Relaxed structures: Pm-3m FeCo(110) on Pnma CaZrO3(100)

4 cells of FeCo(110) on 1 of CaZrO3(100), with [001] along [001]; the film is strained by +0.0% and −1.5% in the plane and +0.8% along its normal. The learned potential PET-MAD placed the film on the substrate, for up to three pairs of terminations. DFT then relaxed up to 6 Å on each side of the interface, with the rest of the substrate held and the rest of the film rigid, and the same atoms of each slab alone.

The interface (14 Ca, 24 Co, 24 Fe, 42 O and 14 Zr atoms), relaxed in r2SCAN+rVV10:
118
Lattice="5.572 0 0 0 7.9986 0 0 0 44.8" pbc="T T F"
O 3.696 0.136 7.014
O 3.696 3.867 7.008
O 0.54 2.001 7.504
Ca 2.909 6.001 7.687
Zr 5.404 0.099 7.926
Zr 5.404 3.903 7.923
Ca 2.717 2.005 7.964
O 5.246 6 7.967
O 1.7 4.42 8.99
O 1.697 7.573 8.994
O 4.57 0.414 9.69
O 4.569 3.583 9.686
Ca 0.105 6 10.413
O 2.192 2 10.454
Zr 2.747 0.003 10.707
Zr 2.748 3.997 10.708
O 3.389 5.998 10.903
Ca 5.497 2.001 11.098
O 1.116 4.466 11.898
O 1.117 7.531 11.9
O 3.882 0.454 12.464
O 3.882 3.545 12.464
Ca 2.711 5.999 13.313
O 0.597 2 13.376
Zr 0 0 13.615
Zr 0 3.999 13.615
Ca 2.861 2 13.917
O 4.975 5.999 13.854
O 1.69 4.454 14.765
O 1.69 7.544 14.765
O 4.475 0.454 15.347
O 4.475 3.545 15.347
Ca 0.075 5.999 16.196
O 2.189 2 16.259
Zr 2.786 0 16.497
Zr 2.786 3.999 16.497
O 3.383 5.999 16.736
Ca 5.497 2 16.799
O 1.096 4.454 17.648
O 1.096 7.544 17.648
O 3.882 0.454 18.23
O 3.882 3.545 18.23
O 0.597 2 19.141
Ca 2.711 5.999 19.078
Zr 0 0 19.38
Zr 0 3.999 19.38
O 4.975 5.999 19.619
Ca 2.861 2 19.682
O 1.69 4.454 20.531
O 1.69 7.544 20.531
O 4.478 0.452 21.108
O 4.476 3.538 21.104
O 2.21 1.998 22.036
Ca 0.062 6.011 22.03
Zr 2.793 4.008 22.243
Zr 2.791 7.985 22.251
Ca 5.512 1.995 22.496
O 3.373 5.997 22.465
O 1.124 4.45 23.416
O 1.128 7.562 23.435
O 3.858 0.412 24.008
O 3.844 3.59 24.012
O 0.491 2.003 24.707
Ca 2.714 5.972 24.843
O 5.013 6.007 25.049
Zr 5.558 0.02 25.129
Zr 5.55 4.042 25.102
Ca 2.675 1.985 25.202
O 1.771 4.175 26.237
O 1.769 7.758 26.274
Fe 3.266 7.459 27.749
Fe 0.453 3.394 27.822
Fe 3.277 3.431 27.758
Co 4.631 1.437 27.869
Co 1.838 5.41 27.884
Co 4.645 5.447 27.891
Fe 0.446 7.437 27.887
Co 1.84 1.422 27.975
Fe 3.248 1.427 29.847
Co 1.856 3.426 29.842
Co 4.633 3.426 29.832
Fe 0.457 5.424 29.834
Fe 3.239 5.43 29.815
Co 4.625 7.43 29.842
Fe 0.448 1.431 29.863
Co 1.859 7.415 29.855
Fe 0.455 3.429 31.85
Co 1.85 1.426 31.862
Co 4.633 1.427 31.865
Fe 3.243 3.43 31.851
Co 1.849 5.424 31.856
Co 4.634 5.424 31.853
Fe 0.453 7.425 31.851
Fe 3.243 7.424 31.857
Fe 0.456 1.428 33.86
Fe 3.242 1.428 33.86
Co 1.849 3.428 33.86
Co 4.635 3.428 33.86
Fe 0.456 5.427 33.86
Fe 3.242 5.427 33.86
Co 1.849 7.427 33.86
Co 4.635 7.427 33.86
Co 1.849 1.428 35.876
Co 4.635 1.428 35.876
Fe 0.456 3.428 35.876
Fe 3.242 3.428 35.876
Co 1.849 5.427 35.876
Co 4.635 5.427 35.876
Fe 0.456 7.427 35.876
Fe 3.242 7.427 35.876
Fe 0.456 1.428 37.892
Fe 3.242 1.428 37.892
Co 1.849 3.428 37.892
Co 4.635 3.428 37.892
Fe 0.456 5.427 37.892
Fe 3.242 5.427 37.892
Co 1.849 7.427 37.892
Co 4.635 7.427 37.892

The strained slab of Pm-3m FeCo(110) alone (24 Co and 24 Fe atoms), relaxed in r2SCAN+rVV10:
48
Lattice="5.572 0 0 0 7.9986 0 0 0 24" pbc="T T F"
Fe 0.386 3.41 6.974
Fe 3.172 3.41 6.974
Fe 0.386 7.41 6.974
Fe 3.172 7.41 6.974
Co 1.779 1.411 7.075
Co 4.565 1.411 7.075
Co 1.779 5.41 7.075
Co 4.565 5.41 7.075
Fe 0.386 1.411 8.979
Fe 3.172 1.411 8.979
Co 1.779 3.41 9.001
Co 4.565 3.41 9.001
Fe 0.386 5.41 8.979
Fe 3.172 5.41 8.978
Co 1.779 7.41 9.001
Co 4.565 7.41 9.001
Co 1.779 1.409 11.009
Co 4.565 1.409 11.009
Fe 0.386 3.409 11.005
Fe 3.172 3.409 11.005
Co 1.779 5.408 11.009
Co 4.565 5.408 11.009
Fe 0.386 7.408 11.005
Fe 3.172 7.408 11.005
Fe 0.386 1.409 13.008
Fe 3.172 1.409 13.008
Co 1.779 3.409 13.008
Co 4.565 3.409 13.008
Fe 0.386 5.408 13.008
Fe 3.172 5.408 13.008
Co 1.779 7.408 13.008
Co 4.565 7.408 13.008
Co 1.779 1.409 15.024
Co 4.565 1.409 15.024
Fe 0.386 3.409 15.024
Fe 3.172 3.409 15.024
Co 1.779 5.408 15.024
Co 4.565 5.408 15.024
Fe 0.386 7.408 15.024
Fe 3.172 7.408 15.024
Fe 0.386 1.409 17.04
Fe 3.172 1.409 17.04
Co 1.779 3.409 17.04
Co 4.565 3.409 17.04
Fe 0.386 5.408 17.04
Fe 3.172 5.408 17.04
Co 1.779 7.408 17.04
Co 4.565 7.408 17.04
